Relaxed point defects in GeSi3H2Cl2 (Pm)

Each is one defect in a periodic cell, named by the atoms that it adds and removes. Nearby atoms may have rearranged, and its site needn't be the most stable one. Unless it was free, the lattice is the bulk crystal's, which may come from another functional.

Si in place of one H atom (Cl12Ge6H11Si19, charge +2, atomic moments summing to 0.6 μB), relaxed in r2SCAN+rVV10:
48
Lattice="-6.7433 3.9007 -6.3599 -6.7655 3.9007 6.337 6.7544 7.8014 0.0115" pbc="T T T"
Ge -0.001 11.666 -4.733
Si -3.37 5.888 -4.486
Si -3.441 9.742 -4.447
Si -7.887 5.862 -3.97
Si -4.472 3.902 -3.906
Si -1.171 9.715 -3.892
Si -1.176 5.845 -3.685
Si -4.485 7.788 -3.665
Cl -7.815 5.723 -1.907
Cl -4.626 3.895 -1.843
Cl -1.05 9.866 -1.836
Cl -1.18 5.841 -1.621
Cl -10.945 7.811 -1.585
Cl -4.507 7.793 -1.606
Cl 2.22 7.795 -1.599
Cl -7.87 9.713 -1.647
Cl -4.459 11.791 -1.595
Cl -1.193 1.798 -1.46
H 0.133 4.072 0.287
H -6.674 11.526 0.301
H -3.378 5.789 0.397
H 3.156 5.866 0.429
H -6.845 7.63 0.417
H -0.055 7.958 0.439
H -3.311 9.768 0.449
H 3.132 9.776 0.373
H -10.079 9.904 0.365
H -3.2 13.473 0.429
H 0.055 11.652 0.52
Ge 0.039 3.935 1.819
Si 3.336 9.721 1.849
Ge -6.763 11.644 1.835
Si -3.359 5.854 1.886
Si -3.424 9.752 1.937
Si -3.393 13.592 1.906
Ge -6.762 7.806 1.952
Ge 0.009 7.782 1.974
Ge 0.038 11.676 2.068
Si -4.393 3.894 2.64
Si -7.922 5.839 2.622
Si -1.145 5.822 2.647
Si -4.479 7.772 2.637
Si -1.191 9.724 2.642
Si 2.279 7.804 2.699
Si -4.531 11.687 2.672
Cl -4.449 7.751 4.711
Cl -1.328 9.85 4.891
Si -0.003 11.635 5.496

Si in place of one Cl atom (Cl11Ge6H12Si19, charge +1), loosely relaxed in r2SCAN+rVV10:
48
Lattice="-6.7433 3.9007 -6.3599 -6.7655 3.9007 6.337 6.7544 7.8014 0.0115" pbc="T T T"
H 0.08 11.657 -5.732
Si -3.448 5.846 -4.815
Si -3.336 9.769 -4.383
Ge -6.662 3.889 -4.192
Si -4.467 7.759 -3.881
Si -4.277 3.908 -3.761
Si -7.863 5.854 -3.579
Si -1.136 9.74 -3.551
Cl -1.54 5.575 -1.991
Cl -1.545 2.25 -1.939
Cl -4.438 7.467 -1.814
Cl 2.296 8.054 -1.726
Si -3.218 3.939 -1.553
Cl -7.831 9.763 -1.57
Cl -4.524 11.576 -1.551
Cl -7.879 5.914 -1.506
Cl -1.183 9.574 -1.49
H -10.33 9.758 0.045
H -6.479 7.758 0.123
H -3.573 13.598 0.128
H -6.8 11.919 0.328
H -0.214 3.876 0.382
H 0.007 7.786 0.428
H 0.076 11.6 0.365
H 3.492 5.949 0.49
H -3.375 9.683 0.456
H -3.394 5.897 0.557
H 3.411 9.712 0.581
Ge -6.688 7.8 1.645
Si -3.454 13.646 1.605
Ge -0.051 3.905 1.92
Si -3.388 9.748 1.945
Ge 0.025 11.657 1.909
Ge -6.771 11.765 1.864
Ge 0.001 7.801 1.971
Si -3.395 5.874 2.053
Si 3.394 9.721 2.076
Si -7.961 5.872 2.237
Si -7.972 9.735 2.175
Si -4.487 11.737 2.542
Si -4.486 3.895 2.717
Si -1.148 5.863 2.718
Si -4.534 7.836 2.683
Si 2.26 7.77 2.741
Si -1.167 9.752 2.688
Cl -4.787 7.94 4.735
Cl -4.627 3.913 4.782
Cl -1.186 9.82 4.756

Si in place of one Cl atom (Cl11Ge6H12Si19, charge -1), loosely relaxed in r2SCAN+rVV10:
48
Lattice="-6.7433 3.9007 -6.3599 -6.7655 3.9007 6.337 6.7544 7.8014 0.0115" pbc="T T T"
H -6.185 3.854 -5.644
Si -3.367 9.745 -4.454
Ge -6.585 3.913 -4.143
Si -3.445 5.731 -4.129
Si -7.918 5.864 -3.802
Si -1.132 5.846 -3.729
Si -4.49 7.804 -3.697
Si -1.136 9.755 -3.714
Si -4.449 3.914 -2.93
Cl -8.016 9.752 -1.797
Cl -0.886 5.91 -1.663
Cl -8.084 6.023 -1.736
Cl -4.453 11.778 -1.726
Cl 2.2 7.706 -1.624
Cl -4.628 7.969 -1.623
Cl -1.212 9.576 -1.64
Si -3.63 3.884 -0.634
H -3.14 6.377 0.164
H 3.662 9.182 0.214
H -0.826 11.686 0.181
H 0.101 3.872 0.288
H -6.862 7.755 0.316
H -0.03 7.909 0.324
H -6.741 11.724 0.288
H 3.407 5.788 0.416
H -3.376 9.806 0.415
H -10.37 6.28 0.731
H -10.379 9.374 0.741
Si -4.578 3.882 1.598
Si -3.366 5.914 1.578
Si 3.422 9.664 1.617
Ge -0.212 11.697 1.601
Ge 0.009 3.902 1.827
Ge -6.777 11.707 1.829
Ge -6.802 7.769 1.859
Ge -0.019 7.829 1.866
Si -3.413 9.758 1.904
Si -10.226 5.998 2.196
Si -1.196 5.856 2.487
Si -4.504 7.761 2.524
Si -7.926 5.809 2.626
Si 2.273 7.83 2.557
Si -1.18 9.776 2.613
Si -4.514 11.721 2.63
Cl -4.6 3.879 3.913
Cl -4.47 7.691 4.6
Cl -7.668 5.676 4.677
Cl -1.124 9.822 4.685

Si in place of one Cl atom (Cl11Ge6H12Si19, charge -3), loosely relaxed in r2SCAN+rVV10:
48
Lattice="-6.7433 3.9007 -6.3599 -6.7655 3.9007 6.337 6.7544 7.8014 0.0115" pbc="T T T"
H -6.683 4.01 -6
Ge -6.65 3.991 -4.459
Si -3.296 9.837 -4.431
Si -3.155 5.931 -4.116
Si -1.036 9.789 -3.779
Si -4.382 3.954 -3.665
Si -7.791 5.973 -3.71
Si -4.436 7.9 -3.68
Si -0.988 5.902 -3.182
Cl 2.434 7.856 -1.729
Cl -4.825 8.21 -1.655
Cl -1.124 9.777 -1.693
Cl -4.778 3.674 -1.639
Cl -7.74 5.969 -1.625
Cl -4.431 11.729 -1.626
H -2.847 6.576 -1.175
Si -1.857 5.443 -1.075
H 0.464 3.199 0.319
H -6.562 3.978 0.389
H 3.429 5.91 0.439
H -9.924 6.025 0.432
H -3.267 9.665 0.398
H -6.8 11.482 0.436
H -3.249 2.069 0.507
H -6.747 8.05 0.56
H -9.895 9.837 0.716
H -3.973 5.921 0.837
Si -1.03 5.956 1.059
Ge 0.294 7.998 1.228
Ge 0.135 3.917 1.658
Ge -6.583 3.918 1.931
Si -9.977 5.938 1.917
Si -3.182 9.758 1.883
Si -3.3 1.991 1.996
Ge -6.662 11.652 1.971
Ge -6.63 7.938 2.101
Si -3.134 5.907 2.161
Si -0.904 9.639 2.51
Si -4.321 11.736 2.515
Si -7.739 5.881 2.645
Si 2.24 7.858 2.61
Si -4.304 7.857 2.745
Si -4.322 3.977 2.754
Cl -1.85 5.821 4.266
Cl -1.018 9.615 4.624
Cl -7.775 5.692 4.721
Cl -4.563 3.727 4.823
Cl -4.476 8.143 4.816

Si in place of one Cl atom (Cl11Ge6H12Si19, charge -2, atomic moments summing to 0.3 μB), loosely relaxed in r2SCAN+rVV10:
48
Lattice="-6.7433 3.9007 -6.3599 -6.7655 3.9007 6.337 6.7544 7.8014 0.0115" pbc="T T T"
H -6.507 3.952 -5.914
Ge -6.723 3.938 -4.381
Si -3.448 9.782 -4.428
Si -3.444 5.771 -4.248
Si -8.004 5.865 -3.754
Si -1.18 9.763 -3.819
Si -1.162 5.868 -3.657
Si -4.522 7.801 -3.695
Si -4.535 3.884 -3.305
Cl -7.929 5.865 -1.675
Cl 2.25 7.832 -1.68
Cl -1.169 9.717 -1.731
Cl -0.827 6.111 -1.621
Cl -4.576 7.917 -1.613
Cl -7.959 9.722 -1.603
Cl -4.478 11.734 -1.593
Si -3.608 3.983 -1.197
H -0.962 11.589 0.264
H -6.782 11.657 0.27
H -0.055 3.952 0.381
H 3.231 5.881 0.442
H -6.746 7.843 0.428
H -10.182 6.046 0.5
H -3.017 6.597 0.502
H -0.042 7.795 0.452
H 3.694 8.975 0.468
H -3.367 9.649 0.494
H -10.153 9.647 0.589
Si -4.526 3.892 0.936
Ge -0.126 11.675 1.573
Si -3.43 5.842 1.748
Si 3.314 9.732 1.724
Ge -6.798 11.686 1.81
Ge -0.059 3.904 1.924
Si -10.192 5.937 1.993
Ge -6.783 7.794 1.973
Ge -0.071 7.767 1.997
Si -3.397 9.699 1.985
Si -7.9 5.779 2.589
Si -4.509 11.71 2.569
Si -1.274 5.81 2.68
Si -4.501 7.717 2.703
Si 2.226 7.867 2.685
Si -1.138 9.789 2.655
Cl -4.248 3.831 4.001
Cl -7.646 5.58 4.638
Cl -1.081 9.83 4.736
Cl -4.495 7.739 4.786

H in place of one Ge atom (Cl12Ge5H13Si18, charge +1), loosely relaxed in r2SCAN+rVV10:
48
Lattice="-6.7433 3.9007 -6.3599 -6.7655 3.9007 6.337 6.7544 7.8014 0.0115" pbc="T T T"
H -5.704 3.966 -4.918
Si -3.261 5.878 -4.577
Si -3.401 9.728 -4.48
Si -4.432 3.9 -4.14
H -0.668 11.166 -3.963
Si -8.114 6.099 -3.771
Si -4.441 7.742 -3.788
Si -1.093 5.911 -3.713
Si -1.237 9.807 -3.614
Cl -4.933 3.877 -2.131
Cl -7.964 5.821 -1.784
Cl -7.831 9.648 -1.758
Cl -4.56 7.712 -1.731
Cl -4.543 11.694 -1.707
Cl -1.152 1.924 -1.641
Cl -1.186 5.844 -1.647
Cl 2.308 7.833 -1.63
Cl -1.324 9.723 -1.563
H -0.043 3.796 0.205
H -3.473 2.011 0.323
H -6.679 3.907 0.346
H -0.028 7.777 0.274
H -9.907 9.938 0.283
H -3.177 13.391 0.327
H -3.471 5.765 0.389
H 3.404 5.831 0.391
H -6.737 7.802 0.358
H -3.424 9.743 0.411
H -6.782 11.83 0.393
Ge 0.068 3.855 1.736
Ge -0.055 7.773 1.814
Si 3.233 9.698 1.818
Si -3.309 13.591 1.799
Si -3.419 5.807 1.879
Ge -6.734 7.825 1.903
Si -3.409 9.752 1.902
Ge -0.014 11.684 1.899
Ge -6.736 11.823 1.936
Si -1.178 5.794 2.543
Si -7.885 5.862 2.628
Si 2.186 7.735 2.592
Si -4.473 7.788 2.629
Si -1.181 9.729 2.609
Si -4.466 11.727 2.638
Si -4.516 3.889 2.67
Cl -4.467 3.833 4.729
Cl -4.461 7.76 4.697
Cl -1.125 9.703 4.675

H in place of one Ge atom (Cl12Ge5H13Si18, charge +3), relaxed in r2SCAN+rVV10:
48
Lattice="-6.7433 3.9007 -6.3599 -6.7655 3.9007 6.337 6.7544 7.8014 0.0115" pbc="T T T"
H 0.015 11.67 -5.345
H -6.633 3.855 -4.607
Si -3.333 5.935 -4.587
Si -3.471 9.806 -4.579
Si -8.125 6.258 -3.833
Si -4.482 7.81 -3.766
Si -1.341 9.364 -3.807
Si -3.999 3.898 -3.714
Si -1.119 5.835 -3.746
Cl -7.757 5.729 -1.928
Cl -1.023 9.873 -1.89
Cl -4.522 3.955 -1.776
Cl -1.197 5.972 -1.7
Cl -4.496 7.81 -1.724
Cl -7.851 9.591 -1.66
Cl -1.249 1.969 -1.568
Cl 2.145 7.856 -1.649
Cl -4.365 11.667 -1.641
H -0.008 4.049 0.175
H -6.747 11.592 0.176
H -10.033 5.834 0.344
H 3.288 5.828 0.297
H -10.088 9.731 0.268
H -3.418 5.805 0.431
H -6.78 7.727 0.352
H -0.051 7.876 0.417
H 3.196 9.852 0.356
H -0.049 11.678 0.436
H -3.283 9.743 0.47
Ge 0.049 4.02 1.706
Ge -6.653 11.627 1.706
Si 3.206 9.77 1.841
Si -3.34 13.546 1.84
Si -3.412 5.841 1.922
Ge -6.732 7.769 1.893
Ge -0.041 7.832 1.96
Si -3.35 9.711 1.961
Ge -0.041 11.679 1.981
Si -4.464 11.651 2.65
Si -4.528 3.944 2.717
Si -7.891 5.865 2.717
Si -1.194 5.866 2.654
Si -4.484 7.789 2.672
Si 2.229 7.808 2.677
Si -1.169 9.754 2.793
Cl -4.515 7.771 4.734
Cl -4.465 3.841 4.769
Cl -1.148 9.781 4.85

H in place of one Ge atom (Cl12Ge5H13Si18, charge -1), loosely relaxed in r2SCAN+rVV10:
48
Lattice="-6.7433 3.9007 -6.3599 -6.7655 3.9007 6.337 6.7544 7.8014 0.0115" pbc="T T T"
H -7.201 4.698 -4.964
Si -3.367 5.768 -4.45
Si -3.328 9.716 -4.408
Si -7.893 5.811 -4.252
Si -4.733 3.907 -3.893
H -0.316 10.902 -3.85
Si -1.134 5.844 -3.764
Si -4.454 7.744 -3.765
Si -1.145 9.685 -3.556
Cl -7.729 5.443 -2.213
Cl -4.526 3.84 -1.744
Cl -1.121 5.819 -1.68
Cl -4.568 7.773 -1.685
Cl -7.857 9.67 -1.697
Cl -4.445 11.765 -1.714
Cl -1.081 1.928 -1.614
Cl 2.313 7.743 -1.647
Cl -1.234 9.525 -1.496
H 0.164 4.177 0.223
H -6.76 3.966 0.332
H -6.774 7.724 0.331
H 0.016 7.719 0.319
H 3.042 9.792 0.265
H -3.342 5.824 0.377
H -10.093 9.808 0.399
H -3.398 9.758 0.389
H -6.776 11.803 0.38
H -3.261 13.553 0.434
H 3.526 5.803 0.464
Ge 0.049 3.921 1.739
Si 3.303 9.757 1.731
Ge -6.767 3.93 1.877
Si -3.359 5.839 1.869
Si -10.145 5.933 1.903
Ge -6.757 7.781 1.875
Ge 0.01 7.768 1.859
Si -3.378 9.769 1.88
Ge -6.732 11.707 1.921
Si -4.483 3.888 2.572
Si -1.125 5.81 2.588
Si -7.93 5.862 2.642
Si -4.474 7.798 2.573
Si 2.289 7.792 2.569
Si -1.13 9.738 2.562
Si -4.448 11.742 2.608
Cl -4.442 3.853 4.647
Cl -1.113 9.727 4.644
Cl -4.44 7.766 4.652

H in place of one Ge atom (Cl12Ge5H13Si18, charge -3), loosely relaxed in r2SCAN+rVV10:
48
Lattice="-6.7433 3.9007 -6.3599 -6.7655 3.9007 6.337 6.7544 7.8014 0.0115" pbc="T T T"
H -6.606 3.956 -5.599
Si -3.506 5.747 -4.322
Ge -0.13 7.95 -4.349
Si -3.206 9.751 -4.324
Si -5.055 3.985 -3.661
Si -7.508 5.343 -3.655
Si -1.228 5.889 -3.748
Si -4.441 7.83 -3.726
Si -0.946 10.145 -3.605
Cl -1.209 1.988 -1.766
Cl -1.117 5.805 -1.651
Cl -7.896 9.783 -1.697
Cl -4.666 3.929 -1.552
Cl 2.273 7.744 -1.638
Cl -4.454 7.864 -1.614
Cl -4.528 11.732 -1.638
Cl -7.744 5.717 -1.549
Cl -1.139 9.737 -1.497
H -0.058 0.064 0.026
H 0.063 7.777 0.342
H -6.778 7.891 0.295
H -0.011 11.649 0.348
H 0.05 3.774 0.447
H -3.331 5.87 0.373
H -3.427 9.775 0.406
H -6.855 11.827 0.436
H -3.09 1.812 0.51
H 3.538 5.882 0.539
H -10.254 9.691 0.517
H -3.674 13.79 0.492
Ge -6.824 7.831 1.837
Ge -6.736 3.931 1.874
Si -3.355 5.832 1.862
Ge 0.061 7.788 1.885
Si -3.42 9.788 1.895
Si -3.079 1.876 2.006
Ge -0.013 3.726 2.002
Si -10.37 6.034 1.975
Si -4.395 3.799 2.504
Si -8.058 5.867 2.467
Si -4.518 7.786 2.544
Si -1.099 5.795 2.566
Si 2.358 7.808 2.622
Si -1.149 9.754 2.552
Si -4.562 11.75 2.598
Cl -4.429 3.889 4.606
Cl -4.529 7.762 4.636
Cl -1.175 9.712 4.646

H in place of one Ge atom (Cl12Ge5H13Si18, charge -2, atomic moments summing to 0.5 μB), loosely relaxed in r2SCAN+rVV10:
48
Lattice="-6.7433 3.9007 -6.3599 -6.7655 3.9007 6.337 6.7544 7.8014 0.0115" pbc="T T T"
H -6.534 3.821 -5.658
Ge -6.775 7.481 -4.375
Ge -0.089 8.099 -4.366
Si -3.387 9.78 -4.352
Si -3.418 5.833 -4.34
Si -7.547 5.095 -3.72
Si -1.16 5.994 -3.733
Si -4.494 7.814 -3.692
Si -4.811 4.034 -3.614
Si -1.176 10.195 -3.606
Cl -1.151 2.004 -1.727
Cl -7.883 9.692 -1.703
Cl -7.694 5.479 -1.637
Cl -1.07 5.906 -1.647
Cl -4.483 7.849 -1.593
Cl 2.263 7.821 -1.621
Cl -4.607 11.748 -1.63
Cl -4.427 3.949 -1.519
Cl -1.231 9.802 -1.529
H -6.749 15.534 -0.041
H 0.002 7.768 0.339
H -6.757 7.919 0.309
H 0.085 3.667 0.435
H -3.346 5.856 0.381
H -3.465 9.823 0.409
H 0.024 11.654 0.356
H -6.828 11.977 0.422
H 3.389 5.898 0.514
H -10.338 5.996 0.47
H 3.541 9.589 0.508
H -10.199 9.759 0.501
Ge -6.727 3.913 1.884
Si -3.367 5.824 1.87
Ge -0.04 7.752 1.881
Ge -6.78 7.897 1.853
Si -3.45 9.825 1.898
Si -3.145 1.835 1.992
Si -10.277 6.039 1.962
Si -4.395 3.8 2.543
Si -7.976 5.913 2.518
Si -1.121 5.697 2.564
Si -4.493 7.804 2.572
Si 2.227 7.837 2.635
Si -1.195 9.756 2.562
Si -4.545 11.813 2.627
Cl -4.405 3.891 4.635
Cl -1.217 9.722 4.65
Cl -4.501 7.777 4.658

H in place of one Si atom (Cl12Ge6H13Si17, charge +1), loosely relaxed in r2SCAN+rVV10:
48
Lattice="-6.7433 3.9007 -6.3599 -6.7655 3.9007 6.337 6.7544 7.8014 0.0115" pbc="T T T"
H -6.2 3.749 -5.722
Si -3.239 6.153 -4.951
Si -3.39 9.778 -4.358
Ge -0.061 11.591 -4.298
Si -1.235 5.766 -3.812
Si -4.48 7.775 -3.811
Si -7.854 5.865 -3.633
Si -1.185 9.624 -3.569
Cl -4.644 3.4 -3.109
Cl -1.441 5.647 -1.759
Cl -4.494 7.546 -1.757
Cl -7.786 9.648 -1.669
Cl -7.866 5.814 -1.572
Cl -1.136 1.902 -1.516
Cl 2.239 7.719 -1.508
Cl -1.162 9.689 -1.512
Cl -4.503 11.703 -1.544
H -9.55 10.765 0.163
H -0.112 3.763 0.324
H -6.839 7.58 0.327
H 0.04 7.821 0.407
H -6.722 11.754 0.447
H -3.42 5.795 0.456
H 3.448 5.937 0.514
H 3.391 9.716 0.508
H -3.388 9.796 0.475
H -0.055 11.685 0.453
H -10.45 6.175 0.715
H -10.792 8.854 0.99
Ge -0.011 3.883 1.856
Si -3.4 5.823 1.949
Ge -6.805 7.737 1.859
Ge 0.001 7.781 1.948
Si -3.396 9.703 1.963
Si 3.381 9.722 2
Ge -6.777 11.625 1.983
Ge -0.053 11.668 1.998
Si -3.474 13.582 2.142
Si -1.152 5.818 2.627
Si -4.544 7.763 2.624
Si -4.499 3.89 2.698
Si 2.255 7.804 2.747
Si -1.175 9.7 2.717
Si -7.941 5.844 2.755
Si -4.54 11.592 2.765
Cl -4.648 7.844 4.688
Cl -4.475 3.899 4.765
Cl -1.178 9.666 4.788

H in place of one Si atom (Cl12Ge6H13Si17, charge +3), loosely relaxed in r2SCAN+rVV10:
48
Lattice="-6.7433 3.9007 -6.3599 -6.7655 3.9007 6.337 6.7544 7.8014 0.0115" pbc="T T T"
H -0.042 11.655 -6.144
Ge -6.832 3.955 -4.625
H -3.454 5.902 -4.585
Si -3.328 9.891 -4.592
Si -4.698 3.465 -3.791
Si -4.724 8.248 -3.768
Si -1.14 9.759 -3.768
Si -7.921 5.857 -3.708
Cl -4.393 3.993 -1.879
Cl -4.354 7.708 -1.868
Cl -1.174 5.897 -1.802
Cl -1.224 2.015 -1.656
Cl -7.746 5.799 -1.67
Cl 2.194 7.888 -1.693
Cl -1.1 9.755 -1.727
Cl -7.834 9.69 -1.57
Cl -4.446 11.572 -1.637
H -6.697 11.678 0.186
H -0.114 4.032 0.289
H 3.348 5.988 0.284
H -6.641 7.767 0.26
H -3.356 13.524 0.268
H -6.675 3.894 0.392
H -0.034 7.74 0.379
H -3.397 9.668 0.42
H -3.424 2.014 0.478
H -3.387 5.824 0.512
H -10.167 9.759 0.995
Ge -6.719 11.791 1.714
Ge -0.15 3.924 1.821
Ge -6.703 7.668 1.791
Si -3.284 13.54 1.752
Ge -0.028 7.795 1.92
Si -3.365 9.702 1.911
Ge 0.035 11.659 1.946
Si -3.413 1.984 1.971
Si -3.401 5.825 2.006
Si -7.88 5.796 2.641
Si -7.416 9.738 2.597
Si -4.469 11.66 2.599
Si -1.181 5.896 2.738
Si -4.464 7.796 2.722
Si 2.229 7.836 2.673
Si -1.154 9.741 2.669
Si -4.495 3.902 2.778
Cl -1.166 9.73 4.731
Cl -4.51 3.909 4.837
Cl -4.614 7.82 4.773

H in place of one Si atom (Cl12Ge6H13Si17, charge -1), loosely relaxed in r2SCAN+rVV10:
48
Lattice="-6.7433 3.9007 -6.3599 -6.7655 3.9007 6.337 6.7544 7.8014 0.0115" pbc="T T T"
Ge -6.582 3.957 -4.772
Si -3.347 9.759 -4.404
Si -3.4 5.832 -3.853
Si -7.831 5.734 -3.759
Si -1.077 9.943 -3.796
Si -1.077 5.928 -3.551
Si -4.516 7.888 -3.568
Cl -4.063 4.579 -2.337
Cl -1.262 2.034 -1.732
Cl -7.751 5.823 -1.664
Cl 2.328 7.959 -1.703
Cl -7.953 9.81 -1.704
Cl -1.04 9.883 -1.695
Cl -4.569 11.719 -1.679
Cl -0.815 5.948 -1.49
Cl -4.573 8.076 -1.495
H -3.05 13.078 0.195
H -0.021 7.883 0.324
H -6.68 3.896 0.365
H 0.14 3.901 0.408
H -3.465 5.762 0.403
H 5.896 7.895 0.38
H -6.841 8 0.366
H -3.363 9.76 0.413
H -6.828 11.622 0.365
H -3.381 2.048 0.48
H 3.323 5.781 0.468
H -10.48 9.122 1.162
H -10.976 6.911 1.578
Si -3.324 13.497 1.594
Ge -6.749 3.929 1.908
Ge -0.015 3.869 1.946
Si -3.415 5.824 1.893
Ge -0.016 7.823 1.864
Ge -6.799 7.873 1.902
Si -3.4 9.745 1.903
Ge -6.804 11.776 1.903
Si -3.349 1.97 1.971
Si -7.954 5.892 2.536
Si -1.168 5.855 2.573
Si -4.506 7.788 2.589
Si 2.253 7.815 2.601
Si -1.165 9.77 2.615
Si -4.501 11.714 2.558
Si -4.494 3.889 2.695
Cl -4.486 7.778 4.67
Cl -1.159 9.766 4.685
Cl -4.532 3.945 4.768

H in place of one Si atom (Cl12Ge6H13Si17, charge -3), loosely relaxed in r2SCAN+rVV10:
48
Lattice="-6.7433 3.9007 -6.3599 -6.7655 3.9007 6.337 6.7544 7.8014 0.0115" pbc="T T T"
H -6.438 3.902 -5.897
H -4.416 5.85 -5.639
Ge -6.475 7.795 -4.391
Si -3.206 9.69 -4.362
Ge -6.481 3.886 -4.348
Si -2.382 5.794 -3.867
Si -7.721 5.846 -3.755
Si -0.929 9.697 -3.709
Si -4.163 7.635 -3.583
Si -4.193 4.033 -3.51
Cl -1.831 5.805 -1.776
Cl -7.813 5.881 -1.664
Cl -7.867 9.77 -1.725
Cl -4.428 11.774 -1.704
Cl -0.969 1.889 -1.616
Cl 2.342 7.719 -1.583
Cl -1.051 9.807 -1.601
Cl -4.478 8.022 -1.518
Cl -4.552 3.7 -1.439
H -10.608 9.725 0.193
H -6.767 3.925 0.327
H 0.078 7.791 0.306
H -3.178 1.874 0.375
H 0.27 3.856 0.418
H -3.324 5.86 0.38
H -6.949 7.794 0.422
H -3.329 9.894 0.407
H 3.515 5.75 0.504
H -6.697 11.757 0.511
H -10.133 5.933 0.566
Si -3.225 1.928 1.861
Ge -6.72 3.927 1.869
Si -3.337 5.908 1.867
Ge 0.076 7.793 1.85
Si -3.383 9.785 1.894
Ge -6.999 8.112 1.959
Ge -6.892 11.406 2.039
Si -10.09 5.856 2.061
Si -4.394 3.891 2.494
Si -1.077 5.812 2.542
Si -4.613 7.829 2.463
Si -7.807 5.927 2.613
Si 2.385 7.774 2.569
Si -1.122 9.746 2.563
Si -4.551 11.714 2.644
Cl -4.402 3.818 4.588
Cl -4.506 7.849 4.575
Cl -1.074 9.713 4.652

H in place of one Si atom (Cl12Ge6H13Si17, charge +2, atomic moments summing to 0.4 μB), loosely relaxed in r2SCAN+rVV10:
48
Lattice="-6.7433 3.9007 -6.3599 -6.7655 3.9007 6.337 6.7544 7.8014 0.0115" pbc="T T T"
H -6.626 3.899 -6.113
H -3.662 6.495 -5.105
Ge -6.689 3.932 -4.578
Si -3.28 9.946 -4.632
H -3.684 6.481 -4.337
Si -4.683 8.227 -3.954
Si -1.082 9.736 -3.809
Si -4.501 3.574 -3.736
Si -1.022 5.737 -3.745
Si -7.857 5.827 -3.746
Cl -4.338 7.664 -2.038
Cl -1.122 9.75 -1.758
Cl -1.178 1.868 -1.663
Cl -4.377 3.835 -1.733
Cl -7.707 5.821 -1.699
Cl -1.19 5.813 -1.712
Cl 2.177 7.822 -1.718
Cl -7.81 9.642 -1.618
Cl -4.44 11.58 -1.646
H -0.211 4.008 0.209
H 3.4 6.129 0.246
H -6.814 11.602 0.221
H -6.661 7.707 0.315
H -3.324 13.562 0.3
H -0.01 7.739 0.363
H -3.38 9.592 0.431
H 0.111 11.602 0.375
H -3.385 1.973 0.458
H -3.411 5.863 0.506
Ge -0.163 3.922 1.741
Ge -6.798 11.653 1.757
Si -3.286 13.498 1.786
Ge -6.721 7.674 1.853
Ge -0.009 7.777 1.905
Si -3.372 9.67 1.922
Ge 0.064 11.611 1.918
Si -3.362 1.965 1.951
Si -3.404 5.84 1.999
Si -7.856 5.737 2.616
Si -4.526 11.616 2.563
Si -4.456 3.882 2.733
Si -1.175 5.867 2.688
Si -4.493 7.778 2.737
Si 2.255 7.84 2.66
Si -1.146 9.712 2.659
Cl -1.13 9.694 4.724
Cl -4.461 3.868 4.797
Cl -4.584 7.813 4.8

H in place of one Si atom (Cl12Ge6H13Si17, charge -2, atomic moments summing to 0.5 μB), loosely relaxed in r2SCAN+rVV10:
48
Lattice="-6.7433 3.9007 -6.3599 -6.7655 3.9007 6.337 6.7544 7.8014 0.0115" pbc="T T T"
H -6.396 3.945 -5.917
H -4.222 5.875 -5.691
Ge -6.413 3.947 -4.369
Ge -6.44 7.8 -4.382
Si -3.22 9.767 -4.362
Si -2.122 5.836 -3.755
Si -7.704 5.865 -3.75
Si -0.952 9.809 -3.706
Si -4.091 4.02 -3.556
Si -4.089 7.675 -3.589
Cl -1.638 5.839 -1.687
Cl -7.801 5.878 -1.663
Cl -7.853 9.771 -1.704
Cl -4.454 11.776 -1.676
Cl -1.046 1.843 -1.618
Cl 2.202 7.702 -1.617
Cl -1.012 9.848 -1.608
Cl -4.423 3.766 -1.482
Cl -4.403 7.976 -1.515
H -10.42 9.747 0.14
H -6.762 3.904 0.322
H 0.053 7.805 0.32
H -3.206 1.886 0.387
H 0.302 3.868 0.427
H -3.349 5.848 0.4
H -7.036 7.774 0.404
H -3.387 9.849 0.396
H -6.903 11.703 0.443
H 3.518 5.818 0.504
H -3.403 13.663 0.534
Si -3.221 1.94 1.874
Ge -6.723 3.887 1.862
Si -3.356 5.884 1.886
Ge 0.054 7.805 1.863
Ge -7.042 7.975 1.95
Si -3.432 9.75 1.882
Ge -7.004 11.518 1.991
Si -3.408 13.588 2.027
Si -4.407 3.875 2.53
Si -4.643 7.806 2.493
Si -7.888 5.823 2.624
Si -1.068 5.814 2.566
Si 2.356 7.815 2.6
Si -1.166 9.736 2.575
Si -4.639 11.642 2.625
Cl -4.427 3.813 4.616
Cl -4.57 7.842 4.59
Cl -1.14 9.726 4.659

Cl in place of one Ge atom (Cl13Ge5H12Si18, charge +1), loosely relaxed in r2SCAN+rVV10:
48
Lattice="-6.7433 3.9007 -6.3599 -6.7655 3.9007 6.337 6.7544 7.8014 0.0115" pbc="T T T"
Cl -5.959 3.884 -5.695
Si -3.238 6.009 -4.567
Ge -6.828 7.371 -4.352
Ge -0.075 8.244 -4.263
Si -3.544 9.796 -4.326
Si -4.227 3.922 -4.196
Si -1.086 6.076 -3.666
Si -4.543 7.732 -3.66
Si -8.05 5.27 -3.534
Si -1.373 10.256 -3.475
Cl -5.079 3.919 -2.34
Cl -10.696 7.777 -1.67
Cl -7.8 9.652 -1.691
Cl -1.207 2.027 -1.625
Cl -1.205 5.9 -1.61
Cl -4.48 7.65 -1.597
Cl 2.276 7.936 -1.555
Cl -4.755 11.781 -1.586
Cl -8.019 5.612 -1.495
Cl -1.431 9.962 -1.43
H -11.876 7.757 -0.587
H -0.108 7.76 0.334
H -9.903 10.07 0.293
H -3.195 13.348 0.341
H -3.425 5.816 0.412
H -6.749 7.905 0.376
H -0.049 3.425 0.462
H -6.608 3.865 0.481
H 3.268 5.933 0.543
H 3.379 9.574 0.472
H -3.556 9.799 0.486
H -6.868 12.147 0.526
Si -3.261 13.54 1.815
Si -3.423 5.81 1.902
Ge -0.195 7.686 1.87
Ge -6.748 7.934 1.918
Si 3.292 9.585 1.96
Si -3.51 9.803 1.976
Ge -0.014 11.652 2.032
Si -4.459 3.823 2.567
Si -1.196 5.609 2.602
Si -7.847 5.912 2.645
Si -4.504 7.79 2.674
Si 2.005 7.779 2.7
Si -1.275 9.703 2.66
Si -4.559 11.804 2.72
Cl -4.554 7.734 4.744
Cl -1.265 9.687 4.735
